Relaxed point defects in BaAl4Sb2O12 (I4/m)

Each is one defect in a periodic cell, named by the atoms that it adds and removes. Nearby atoms may have rearranged, and its site needn't be the most stable one. Unless it was free, the lattice is the bulk crystal's, which may come from another functional.

O in place of one Al atom (Al23Ba6O73Sb12, charge -5), loosely relaxed in r2SCAN:
114
Lattice="-9.8801 0 0 0 -9.8801 0 -4.9401 -4.9401 13.1766" pbc="T T T"
Sb -1.584 -6.404 0.022
Al -3.361 -8.36 1.401
O -6.079 -6.982 1.377
O -3.054 -6.448 1.406
Al -1.468 -3.267 1.427
O -3.392 -2.918 1.445
Al -6.59 -1.492 1.427
O -3.278 -10.242 1.498
O -6.529 -9.55 1.463
O -6.94 -3.395 1.463
O -9.501 -3.298 1.515
O -10.374 -6.599 1.554
Ba -9.781 -9.573 2.01
Ba -5.129 -4.993 2.492
O -8.053 -7.888 2.661
O -1.744 -4.504 2.825
O -5.299 -1.665 2.842
O -4.538 -8.304 2.864
Al -6.342 -8.184 2.86
O -2.087 -8.247 2.862
Al -1.701 -6.361 2.893
Al -8.258 -3.539 2.95
O -1.557 -1.977 2.888
O -7.857 -1.575 2.884
Al -3.451 -1.622 2.91
O -8.145 -5.285 3.116
Sb -8.572 -6.866 4.19
O -9.654 -8.702 4.328
Sb -6.555 -11.329 4.367
O -3.341 -10.333 4.386
O -6.451 -9.406 4.388
Sb -3.323 -8.376 4.373
O -6.354 -6.948 4.376
O -3.054 -6.368 4.39
O -10.455 -6.251 4.366
O -6.865 -3.416 4.422
Sb -11.357 -3.307 4.367
O -9.421 -3.27 4.4
O -3.466 -2.934 4.387
Al -3.452 -11.5 5.829
Al -6.375 -8.17 5.798
Al -11.543 -6.354 5.816
Al -8.224 -3.504 5.811
O -11.438 -11.862 5.861
O -5.296 -11.516 5.915
O -7.841 -11.427 5.887
O -11.938 -8.242 5.889
O -4.547 -8.212 5.93
O -8.198 -5.29 5.917
O -11.59 -4.506 5.932
O -8.152 -7.763 6
Ba -5.002 -4.926 6.169
Ba -9.819 -9.719 6.527
O -3.271 -10.233 7.239
O -6.555 -9.467 7.245
O -10.252 -6.568 7.222
O -9.488 -3.252 7.241
Al -6.564 -11.325 7.308
Al -3.298 -8.369 7.321
Al -8.344 -6.468 7.262
O -2.958 -6.427 7.31
O -6.905 -3.367 7.315
Al -11.344 -3.248 7.313
O -3.397 -2.915 7.287
O -6.358 -6.845 7.372
O -11.35 -11.846 8.763
Sb -3.454 -11.474 8.768
O -5.404 -11.415 8.77
O -7.877 -11.33 8.78
O -11.85 -8.373 8.753
O -4.445 -8.311 8.781
Sb -6.395 -8.226 8.761
O -8.368 -7.857 8.766
Sb -11.478 -6.392 8.752
O -8.31 -5.377 8.777
O -11.414 -4.444 8.757
Sb -8.25 -3.429 8.762
O -6.924 -13.262 10.245
Al -11.355 -13.182 10.233
O -13.276 -12.828 10.196
Al -6.567 -11.341 10.238
Al -13.164 -8.384 10.23
Al -8.38 -6.573 10.207
O -12.807 -6.459 10.23
O -9.483 -13.12 10.276
O -13.143 -10.245 10.277
O -6.589 -9.477 10.287
O -6.469 -6.918 10.26
O -10.238 -6.608 10.272
Ba -9.891 -9.902 10.545
Ba -4.892 -4.914 11.42
O -11.403 -11.879 11.617
O -5.323 -11.538 11.614
O -11.855 -8.315 11.627
O -4.556 -8.161 11.605
O -8.193 -5.319 11.597
O -11.47 -4.582 11.59
Al -8.23 -13.326 11.702
O -7.864 -11.401 11.67
Al -6.407 -8.221 11.7
O -8.33 -7.871 11.657
Al -11.508 -6.419 11.701
Al -13.341 -11.545 11.759
O -13.336 -13.037 12.896
O -13.222 -10.325 13.034
O -9.408 -13.352 13.083
O -6.936 -13.331 13.133
O -6.506 -9.377 13.138
O -6.419 -6.904 13.135
O -10.339 -6.556 13.139
O -12.821 -6.46 13.131
Sb -11.4 -13.173 13.168
Sb -13.197 -8.467 13.157
Sb -8.399 -6.532 13.151

O in place of one Al atom (Al23Ba6O73Sb12, charge -2, atomic moments summing to 0.9 μB), loosely relaxed in r2SCAN:
114
Lattice="-9.8801 0 0 0 -9.8801 0 -4.9401 -4.9401 13.1766" pbc="T T T"
O -2.062 -8.429 0.009
O -1.589 -4.467 0.013
Sb -8.29 -3.539 0.016
O -1.511 -1.969 0
O -5.44 -1.555 0.012
Sb -3.492 -1.609 0.011
O -7.913 -1.497 -0.001
Sb -1.622 -6.43 0.055
O -5.504 -5.8 0.465
O -6.247 -6.688 1.146
Al -3.384 -8.382 1.444
O -3.336 -10.245 1.539
O -3.05 -6.492 1.49
O -6.963 -3.357 1.504
O -9.523 -3.273 1.548
Al -1.486 -3.283 1.46
O -3.409 -2.922 1.502
Al -6.622 -1.486 1.464
O -6.619 -9.44 1.555
O -10.382 -6.696 1.571
Ba -9.807 -9.565 1.839
Ba -4.976 -4.811 2.758
O -2.091 -8.345 2.928
O -4.639 -8.211 2.872
Al -1.672 -6.422 2.924
O -1.703 -4.549 2.877
Al -8.269 -3.456 2.946
O -1.563 -1.971 2.919
O -5.335 -1.657 2.882
Al -3.466 -1.612 2.939
O -7.883 -1.52 2.949
O -8.066 -5.213 3.011
Al -6.44 -8.355 3.102
O -8.193 -7.998 3.057
Sb -8.386 -6.533 4.308
Sb -6.557 -11.381 4.433
O -3.424 -10.344 4.411
Sb -3.375 -8.394 4.408
O -10.362 -6.527 4.378
O -2.995 -6.413 4.419
Sb -11.36 -3.307 4.386
O -9.419 -3.331 4.418
O -3.477 -2.949 4.407
O -6.435 -9.46 4.511
O -6.362 -6.934 4.46
O -6.894 -3.44 4.47
Al -11.517 -6.429 5.828
O -11.444 -11.873 5.881
Al -3.48 -11.524 5.854
O -7.894 -11.428 5.917
O -11.903 -8.346 5.875
Al -6.442 -8.219 5.895
O -8.328 -7.858 5.882
O -8.227 -5.325 5.935
O -11.55 -4.562 5.912
Al -8.254 -3.48 5.861
O -5.328 -11.568 5.971
O -4.575 -8.214 5.967
Ba -4.968 -4.964 6.376
Ba -9.877 -9.857 6.929
O -10.275 -6.634 7.246
O -3.297 -10.271 7.257
O -6.63 -9.509 7.283
Al -3.313 -8.418 7.344
O -6.495 -6.943 7.349
Al -8.416 -6.581 7.307
O -2.949 -6.5 7.303
O -6.96 -3.408 7.334
Al -11.375 -3.304 7.318
O -9.52 -3.28 7.259
O -3.408 -2.952 7.292
Al -6.605 -11.369 7.359
O -11.447 -4.5 8.748
O -11.38 -11.878 8.764
O -5.446 -11.452 8.798
Sb -3.493 -11.509 8.789
O -7.933 -11.37 8.806
O -11.877 -8.431 8.773
Sb -6.444 -8.291 8.816
O -4.494 -8.33 8.793
O -8.425 -7.925 8.785
Sb -11.503 -6.448 8.782
O -8.353 -5.43 8.787
Sb -8.299 -3.479 8.8
Al -11.407 -13.222 10.189
O -13.332 -12.885 10.187
Al -8.432 -6.608 10.242
O -12.847 -6.512 10.236
O -6.973 -13.299 10.273
O -9.536 -13.165 10.31
Al -6.609 -11.384 10.273
O -13.193 -10.285 10.3
O -6.627 -9.52 10.342
Al -13.214 -8.425 10.256
O -6.527 -6.954 10.275
O -10.276 -6.659 10.303
Ba -9.946 -9.961 10.813
Ba -4.95 -4.972 11.316
O -11.504 -11.98 11.602
O -4.592 -8.17 11.641
O -8.253 -5.335 11.636
O -11.524 -4.654 11.551
Al -8.279 -13.354 11.741
O -5.367 -11.597 11.652
O -7.899 -11.449 11.718
O -11.901 -8.328 11.677
Al -6.44 -8.25 11.748
O -8.365 -7.891 11.711
Al -11.547 -6.478 11.721
Al -13.404 -11.567 11.778
O -13.389 -13.09 12.959
O -13.274 -10.338 13.044
Sb -11.469 -13.31 13.074
O -9.502 -13.323 13.151

O in place of one Al atom (Al23Ba6O73Sb12, charge -4, atomic moments summing to 0.8 μB), loosely relaxed in r2SCAN:
114
Lattice="-9.8801 0 0 0 -9.8801 0 -4.9401 -4.9401 13.1766" pbc="T T T"
Sb -6.489 -8.221 0.002
Sb -1.586 -6.396 0.017
Al -3.359 -8.352 1.415
O -3.041 -6.441 1.417
O -6.918 -3.355 1.424
Al -1.461 -3.271 1.423
O -3.392 -2.922 1.439
Al -6.58 -1.474 1.421
O -3.285 -10.233 1.497
O -6.627 -9.528 1.497
O -6.287 -7.012 1.471
O -10.355 -6.618 1.531
O -9.492 -3.243 1.497
Ba -9.786 -9.614 1.888
Ba -5.108 -4.994 2.451
O -1.661 -4.524 2.842
O -5.292 -1.642 2.843
O -4.566 -8.253 2.869
O -2.068 -8.27 2.86
Al -6.433 -8.216 2.893
Al -1.644 -6.39 2.892
Al -8.238 -3.424 2.915
O -1.56 -1.981 2.864
O -7.828 -1.563 2.877
Al -3.448 -1.619 2.907
O -8.064 -5.175 2.984
O -8.235 -8.003 3.093
Sb -8.377 -6.52 4.27
Sb -6.542 -11.31 4.377
O -3.352 -10.333 4.38
O -9.817 -9.788 4.354
O -6.411 -9.391 4.405
Sb -3.317 -8.381 4.369
O -6.336 -6.862 4.409
O -10.349 -6.455 4.361
O -2.973 -6.377 4.381
O -6.852 -3.396 4.432
Sb -11.333 -3.277 4.357
O -9.393 -3.293 4.39
O -3.447 -2.937 4.383
Al -3.439 -11.492 5.823
Al -6.406 -8.174 5.805
Al -11.501 -6.382 5.797
Al -8.205 -3.435 5.819
O -11.426 -11.863 5.868
O -5.282 -11.513 5.92
O -7.818 -11.42 5.907
O -11.906 -8.267 5.878
O -4.547 -8.182 5.921
O -8.27 -7.784 5.881
O -8.199 -5.271 5.897
O -11.526 -4.524 5.897
Ba -4.936 -4.909 6.169
Ba -9.833 -9.809 6.79
O -3.261 -10.225 7.232
O -6.583 -9.46 7.236
O -10.247 -6.568 7.222
O -9.475 -3.243 7.235
Al -6.548 -11.329 7.312
Al -3.29 -8.36 7.303
O -6.436 -6.877 7.311
Al -8.374 -6.522 7.264
O -2.938 -6.422 7.286
O -6.898 -3.384 7.313
Al -11.335 -3.259 7.303
O -3.381 -2.916 7.282
O -11.854 -8.36 8.746
Sb -11.479 -6.378 8.747
O -11.335 -11.828 8.753
Sb -3.444 -11.463 8.76
O -5.398 -11.406 8.766
O -7.877 -11.331 8.772
O -4.455 -8.283 8.758
Sb -6.403 -8.228 8.755
O -8.384 -7.865 8.75
O -8.314 -5.383 8.755
O -11.405 -4.432 8.751
Sb -8.244 -3.436 8.763
O -6.929 -13.255 10.247
Al -11.35 -13.163 10.233
O -13.262 -12.81 10.191
Al -6.57 -11.334 10.234
Al -13.17 -8.367 10.214
O -6.485 -6.906 10.236
Al -8.39 -6.558 10.203
O -12.812 -6.439 10.214
O -9.483 -13.113 10.278
O -13.145 -10.229 10.265
O -6.595 -9.468 10.283
O -10.242 -6.591 10.267
Ba -9.899 -9.882 10.622
Ba -4.895 -4.898 11.33
O -11.408 -11.862 11.637
O -5.329 -11.533 11.606
O -11.858 -8.283 11.616
O -4.56 -8.138 11.585
O -8.212 -5.302 11.599
O -11.474 -4.558 11.593
Al -8.25 -13.311 11.716
O -7.869 -11.391 11.67
Al -6.406 -8.209 11.696
O -8.331 -7.857 11.653
Al -11.513 -6.392 11.694
Al -13.35 -11.524 11.758
O -13.361 -13.023 12.894
O -13.228 -10.292 13.016
O -9.439 -13.294 13.118
O -6.955 -13.325 13.131
O -6.497 -9.369 13.135
Sb -13.199 -8.436 13.137
O -6.419 -6.886 13.128
O -10.339 -6.504 13.138
Sb -8.397 -6.523 13.149
O -12.829 -6.426 13.116

O in place of one Sb atom (Al24Ba6O73Sb11, charge +1, atomic moments summing to 1.7 μB), loosely relaxed in r2SCAN:
114
Lattice="-9.8801 0 0 0 -9.8801 0 -4.9401 -4.9401 13.1766" pbc="T T T"
O -1.929 -8.411 0
O -4.436 -8.291 0
Sb -6.376 -8.191 0.001
O -8.359 -7.692 0
Sb -1.569 -6.423 0.001
O -8.068 -5.299 0
O -1.536 -4.472 -0.001
O -7.789 -3.827 -0.001
Sb -3.493 -1.595 0.001
O -5.434 -1.541 -0.001
O -7.915 -1.239 0.001
O -6.983 -3.529 1.203
Al -1.545 -3.311 1.436
Al -6.658 -1.385 1.372
O -3.288 -10.252 1.533
O -6.598 -9.43 1.528
Al -3.274 -8.398 1.457
O -6.446 -6.9 1.513
O -10.212 -6.553 1.53
Al -8.36 -6.556 1.525
O -2.902 -6.496 1.477
O -3.422 -2.945 1.471
O -9.633 -3.121 1.729
Ba -9.869 -9.976 1.86
Ba -4.866 -4.977 2.549
O -5.358 -1.712 2.78
O -7.832 -1.629 2.837
O -1.982 -8.339 2.915
O -4.548 -8.196 2.86
O -8.322 -7.86 2.911
Al -1.622 -6.429 2.944
O -8.203 -5.294 2.87
O -1.72 -4.575 2.862
Al -8.32 -3.468 2.949
O -1.589 -2.009 2.927
Al -3.497 -1.644 2.924
Al -6.4 -8.222 2.952
Sb -6.537 -11.385 4.362
O -3.414 -10.36 4.378
O -6.506 -9.432 4.37
Sb -3.325 -8.409 4.392
O -6.416 -6.919 4.405
O -10.346 -6.493 4.398
Sb -8.401 -6.549 4.412
O -2.963 -6.425 4.4
O -6.93 -3.484 4.35
Sb -11.389 -3.351 4.397
O -9.437 -3.383 4.41
O -3.495 -2.977 4.383
Al -3.473 -11.529 5.835
O -7.879 -11.445 5.836
Al -6.426 -8.26 5.842
Al -8.252 -3.463 5.847
O -11.452 -11.897 5.867
O -5.324 -11.563 5.91
O -11.886 -8.337 5.88
O -4.57 -8.218 5.92
O -8.34 -7.889 5.872
Al -11.523 -6.43 5.859
O -8.218 -5.318 5.936
O -11.565 -4.578 5.934
Ba -4.946 -4.963 6.312
Ba -9.886 -9.901 6.865
O -3.279 -10.258 7.24
O -6.623 -9.518 7.242
Al -6.583 -11.371 7.317
Al -3.312 -8.404 7.328
O -6.511 -6.958 7.311
O -10.264 -6.621 7.267
Al -8.412 -6.588 7.341
O -2.938 -6.506 7.341
O -6.946 -3.398 7.297
Al -11.367 -3.32 7.333
O -9.51 -3.278 7.257
O -3.401 -2.949 7.305
O -11.357 -11.86 8.771
Sb -3.461 -11.491 8.764
O -7.904 -11.365 8.776
O -5.407 -11.433 8.778
O -11.87 -8.425 8.826
Sb -6.447 -8.292 8.779
O -4.496 -8.323 8.767
O -8.432 -7.916 8.794
Sb -11.477 -6.445 8.814
O -8.351 -5.421 8.8
O -11.447 -4.492 8.807
Sb -8.264 -3.469 8.783
Al -11.341 -13.163 10.225
Al -6.562 -11.369 10.233
Al -13.256 -8.41 10.222
O -6.922 -13.279 10.262
O -9.488 -13.137 10.315
O -13.263 -12.8 10.266
O -13.142 -10.234 10.305
O -6.663 -9.516 10.312
O -6.523 -6.951 10.252
O -12.772 -6.572 10.34
Al -8.437 -6.584 10.253
O -10.299 -6.652 10.396
Ba -9.806 -9.919 10.625
Ba -4.928 -5.028 11.318
O -4.695 -8.063 11.443
O -5.271 -11.491 11.646
O -8.227 -5.313 11.643
O -11.54 -4.491 11.649
Al -8.214 -13.338 11.719
O -11.386 -11.84 11.663
Al -13.299 -11.496 11.652
O -7.843 -11.436 11.701
Al -6.492 -8.254 11.741
O -8.365 -7.885 11.705
Al -11.598 -6.325 11.804
O -11.925 -8.472 11.975
O -6.471 -6.921 13.174

O in place of one Sb atom (Al24Ba6O73Sb11, charge -1, atomic moments summing to 1.7 μB), loosely relaxed in r2SCAN:
114
Lattice="-9.8801 0 0 0 -9.8801 0 -4.9401 -4.9401 13.1766" pbc="T T T"
O -1.957 -8.404 0
Sb -6.41 -8.277 0.002
O -4.458 -8.303 -0.001
Sb -1.601 -6.42 0.004
O -8.272 -5.376 0.027
O -1.555 -4.474 0.005
O -8.251 -4.027 0.064
Al -1.499 -3.304 1.443
Al -6.672 -1.531 1.374
O -3.281 -10.254 1.532
O -6.591 -9.494 1.54
Al -3.291 -8.403 1.455
O -6.488 -6.938 1.489
O -10.249 -6.59 1.537
Al -8.401 -6.61 1.512
O -2.931 -6.493 1.481
O -6.929 -3.417 1.534
O -3.398 -2.943 1.48
O -9.617 -3.134 1.72
Ba -9.853 -10.015 1.837
Ba -4.956 -4.922 2.498
O -5.331 -1.687 2.834
Al -6.415 -8.252 2.943
O -1.994 -8.338 2.914
O -4.559 -8.204 2.863
O -8.337 -7.896 2.926
Al -1.646 -6.422 2.944
O -8.225 -5.328 2.865
O -1.714 -4.571 2.87
Al -8.264 -3.457 2.861
O -1.6 -1.981 2.946
Al -3.484 -1.639 2.935
O -7.871 -1.535 2.921
Sb -6.543 -11.367 4.375
O -3.404 -10.351 4.395
O -6.487 -9.413 4.398
Sb -3.327 -8.405 4.394
O -6.417 -6.916 4.396
Sb -8.404 -6.551 4.403
O -10.352 -6.5 4.397
O -2.966 -6.421 4.4
O -6.913 -3.47 4.398
O -9.409 -3.384 4.396
Sb -11.357 -3.333 4.388
O -3.476 -2.975 4.411
Al -3.463 -11.525 5.843
Al -6.415 -8.246 5.85
Al -8.237 -3.456 5.831
O -11.43 -11.882 5.874
O -5.316 -11.548 5.924
O -7.872 -11.426 5.867
O -11.876 -8.337 5.872
O -4.559 -8.207 5.928
O -8.332 -7.883 5.876
Al -11.519 -6.42 5.852
O -8.207 -5.317 5.931
O -11.549 -4.562 5.926
Ba -4.934 -4.939 6.281
Ba -9.88 -9.882 6.889
O -3.269 -10.254 7.246
O -10.253 -6.6 7.249
O -9.495 -3.267 7.249
Al -6.576 -11.359 7.323
O -6.608 -9.503 7.253
Al -3.294 -8.394 7.346
O -6.486 -6.944 7.304
Al -8.399 -6.582 7.337
O -2.934 -6.484 7.297
O -6.933 -3.392 7.3
Al -11.354 -3.301 7.327
O -3.392 -2.935 7.308
O -11.348 -11.848 8.778
Sb -3.456 -11.48 8.78
O -7.901 -11.357 8.774
O -5.405 -11.432 8.783
O -11.845 -8.4 8.766
Sb -6.408 -8.273 8.792
O -4.46 -8.328 8.788
O -8.406 -7.905 8.776
Sb -11.488 -6.416 8.791
O -8.314 -5.407 8.782
O -11.428 -4.461 8.773
Sb -8.259 -3.461 8.781
Al -11.347 -13.18 10.229
Al -6.572 -11.359 10.237
Al -8.412 -6.577 10.241
O -12.834 -6.445 10.229
O -6.925 -13.269 10.263
O -9.491 -13.135 10.311
O -13.266 -12.821 10.256
O -13.134 -10.258 10.32
O -6.654 -9.512 10.308
Al -13.183 -8.385 10.321
O -6.506 -6.932 10.251
O -10.26 -6.571 10.318
Ba -9.871 -9.869 10.674
Ba -4.904 -5.043 11.343
O -4.631 -8.159 11.511
O -5.295 -11.515 11.649
O -11.778 -8.271 11.558
O -8.214 -5.309 11.641
O -11.522 -4.539 11.625
Al -8.225 -13.341 11.722
O -11.417 -11.869 11.698
Al -13.321 -11.532 11.674
O -7.864 -11.432 11.697
Al -6.412 -8.246 11.738
O -8.339 -7.876 11.687
Al -11.591 -6.433 11.772
O -13.332 -12.752 13.175
O -6.452 -6.913 13.174
O -10.35 -6.5 13.174
Sb -8.422 -6.549 13.173
O -12.82 -6.215 13.156

O in place of one Sb atom (Al24Ba6O73Sb11, charge -3), loosely relaxed in r2SCAN:
114
Lattice="-9.8801 0 0 0 -9.8801 0 -4.9401 -4.9401 13.1766" pbc="T T T"
Sb -3.494 -1.614 0.007
O -7.884 -1.211 0.016
Al -3.275 -8.39 1.449
Al -1.425 -3.288 1.44
Al -6.681 -1.567 1.401
O -3.275 -10.235 1.525
O -6.452 -6.958 1.476
O -10.208 -6.524 1.503
Al -8.338 -6.542 1.454
O -2.91 -6.484 1.471
O -3.379 -2.92 1.498
O -6.537 -9.499 1.556
O -6.789 -3.328 1.726
O -9.603 -3.127 1.664
Ba -9.795 -10.098 1.779
Ba -5.023 -4.847 2.479
Al -8.271 -3.428 2.734
O -8.188 -5.312 2.849
Al -6.397 -8.254 2.936
O -1.974 -8.315 2.906
O -4.536 -8.2 2.869
O -8.315 -7.873 2.899
Al -1.626 -6.401 2.925
O -1.714 -4.559 2.877
O -5.271 -1.565 2.907
O -1.607 -1.939 2.978
Al -3.458 -1.614 2.952
O -7.889 -1.484 2.986
Sb -6.529 -11.371 4.384
O -3.349 -10.331 4.423
O -6.486 -9.4 4.413
Sb -3.307 -8.394 4.388
O -6.406 -6.905 4.398
O -10.345 -6.49 4.387
Sb -8.393 -6.54 4.369
O -2.949 -6.416 4.413
O -9.38 -3.388 4.395
Sb -11.326 -3.315 4.377
O -3.458 -2.964 4.436
O -6.841 -3.466 4.509
Al -3.446 -11.527 5.842
Al -6.417 -8.238 5.84
O -8.344 -7.878 5.849
Al -11.519 -6.411 5.847
Al -8.214 -3.457 5.82
O -11.411 -11.886 5.892
O -7.861 -11.418 5.896
O -11.868 -8.33 5.879
O -4.552 -8.202 5.92
O -8.223 -5.323 5.922
O -11.534 -4.561 5.922
O -5.298 -11.518 5.951
Ba -4.942 -4.935 6.227
Ba -9.86 -9.882 6.88
O -3.254 -10.27 7.248
O -6.621 -9.491 7.25
O -10.272 -6.619 7.243
O -9.487 -3.266 7.245
Al -6.577 -11.35 7.322
Al -3.295 -8.407 7.331
O -6.511 -6.931 7.284
Al -8.422 -6.59 7.314
O -2.937 -6.483 7.315
O -6.923 -3.41 7.32
Al -11.342 -3.316 7.324
O -3.385 -2.958 7.307
O -4.495 -8.331 8.721
O -8.462 -7.934 8.724
O -11.35 -11.87 8.776
Sb -3.461 -11.504 8.774
O -7.903 -11.364 8.771
O -5.411 -11.437 8.777
O -11.862 -8.428 8.767
Sb -6.444 -8.249 8.785
Sb -11.485 -6.459 8.807
O -8.426 -5.412 8.767
O -11.413 -4.496 8.78
Sb -8.258 -3.471 8.779
O -6.646 -6.85 10.143
Al -11.337 -13.2 10.231
O -13.268 -12.844 10.245
Al -6.579 -11.356 10.231
Al -8.468 -6.584 10.233
O -6.928 -13.281 10.261
O -9.482 -13.133 10.3
O -13.18 -10.268 10.291
O -6.696 -9.503 10.282
Al -13.337 -8.394 10.315
O -12.791 -6.517 10.277
O -10.3 -6.72 10.363
Ba -9.895 -9.873 10.692
O -4.776 -7.938 11.33
Ba -4.924 -5.196 11.372
O -5.297 -11.492 11.63
O -8.268 -5.312 11.638
O -11.473 -4.567 11.605
Al -8.223 -13.343 11.72
O -11.395 -11.921 11.659
Al -13.315 -11.552 11.67
O -7.865 -11.428 11.685
Al -6.425 -8.227 11.719
O -8.343 -7.887 11.69
O -12.002 -8.476 11.757
Al -11.66 -6.442 11.845
O -13.044 -8.937 12.824
O -12.973 -10.358 13.062
Sb -11.346 -13.255 13.175
O -6.895 -13.327 13.162
O -9.389 -13.237 13.171
O -13.317 -12.76 13.167
Sb -6.524 -11.338 13.168
O -6.528 -9.396 13.158
O -6.47 -6.875 13.158
O -10.362 -6.549 13.171

O in place of one Sb atom (Al24Ba6O73Sb11, charge -5), loosely relaxed in r2SCAN:
114
Lattice="-9.8801 0 0 0 -9.8801 0 -4.9401 -4.9401 13.1766" pbc="T T T"
Sb -6.415 -8.405 -0.001
O -1.945 -8.356 -0.001
O -4.45 -8.262 0
O -8.386 -8.075 -0.001
Sb -1.424 -6.319 0.001
O -8.351 -5.613 0.002
O -9.688 -4.99 0.014
O -5.402 -1.581 0.001
Sb -3.488 -1.557 -0.001
Al -3.238 -8.341 1.433
Al -1.472 -3.268 1.425
Al -6.7 -1.578 1.37
O -3.291 -10.193 1.537
O -6.501 -6.996 1.459
Al -8.391 -6.7 1.478
O -2.85 -6.47 1.48
O -3.391 -2.857 1.525
O -6.477 -9.53 1.602
O -10.221 -6.821 1.64
O -6.868 -3.348 1.65
O -9.685 -2.963 1.735
Ba -9.816 -10.08 1.788
Ba -5.049 -4.837 2.413
Al -8.327 -3.433 2.675
O -8.234 -5.341 2.831
Al -6.372 -8.26 2.946
O -4.529 -8.145 2.875
Al -1.617 -6.434 2.937
O -1.672 -4.557 2.87
O -5.278 -1.631 2.908
O -1.993 -8.348 2.951
O -8.273 -7.931 2.966
O -1.648 -1.881 3.035
Al -3.474 -1.586 2.956
O -7.874 -1.488 2.987
Sb -6.52 -11.378 4.385
O -3.408 -10.322 4.44
O -6.432 -9.401 4.428
Sb -3.315 -8.382 4.404
O -6.387 -6.89 4.403
O -10.329 -6.498 4.408
Sb -8.378 -6.534 4.379
O -2.932 -6.402 4.419
O -9.363 -3.387 4.397
Sb -11.313 -3.296 4.369
O -6.807 -3.47 4.526
O -3.452 -2.973 4.46
Al -8.19 -3.448 5.816
O -11.398 -11.862 5.891
Al -3.442 -11.52 5.855
O -7.852 -11.397 5.891
O -11.854 -8.328 5.87
Al -6.389 -8.228 5.856
O -4.532 -8.179 5.946
O -8.306 -7.873 5.862
Al -11.499 -6.397 5.85
O -8.19 -5.314 5.923
O -11.512 -4.538 5.915
O -5.292 -11.519 5.958
Ba -4.919 -4.906 6.21
Ba -9.856 -9.848 6.972
O -10.233 -6.583 7.22
O -9.471 -3.24 7.23
Al -6.559 -11.338 7.326
O -3.246 -10.254 7.252
O -6.577 -9.478 7.26
O -6.461 -6.922 7.284
Al -8.383 -6.58 7.321
O -2.912 -6.455 7.285
O -6.912 -3.389 7.309
Al -11.327 -3.288 7.32
O -3.365 -2.933 7.312
Al -3.253 -8.388 7.36
O -11.759 -8.408 8.661
O -8.394 -7.91 8.717
O -8.347 -5.382 8.737
O -11.373 -4.46 8.747
O -11.326 -11.832 8.773
Sb -3.436 -11.474 8.795
O -5.388 -11.435 8.769
O -7.875 -11.343 8.755
O -4.427 -8.328 8.776
Sb -6.375 -8.237 8.807
Sb -11.461 -6.436 8.792
Sb -8.254 -3.443 8.774
O -6.587 -6.823 10.145
O -6.931 -13.284 10.227
Al -11.313 -13.2 10.23
O -13.216 -12.869 10.21
Al -6.56 -11.37 10.238
Al -8.415 -6.527 10.22
O -12.814 -6.428 10.191
O -9.469 -13.084 10.302
O -13.165 -10.281 10.341
O -6.624 -9.497 10.302
O -10.22 -6.566 10.27
Al -13.258 -8.378 10.496
Ba -9.986 -9.783 10.762
O -4.741 -7.923 11.438
Ba -4.87 -5.147 11.394
O -5.281 -11.741 11.536
O -11.805 -8.289 11.53
O -8.232 -5.253 11.638
O -11.415 -4.588 11.574
Al -8.177 -13.281 11.744
O -11.442 -11.935 11.719
Al -13.331 -11.637 11.696
O -7.791 -11.41 11.698
Al -6.412 -8.208 11.747
O -8.336 -7.797 11.651
Al -11.635 -6.519 11.803
O -6.86 -9.32 13.175
O -6.478 -6.826 13.172
O -12.785 -6.104 13.175
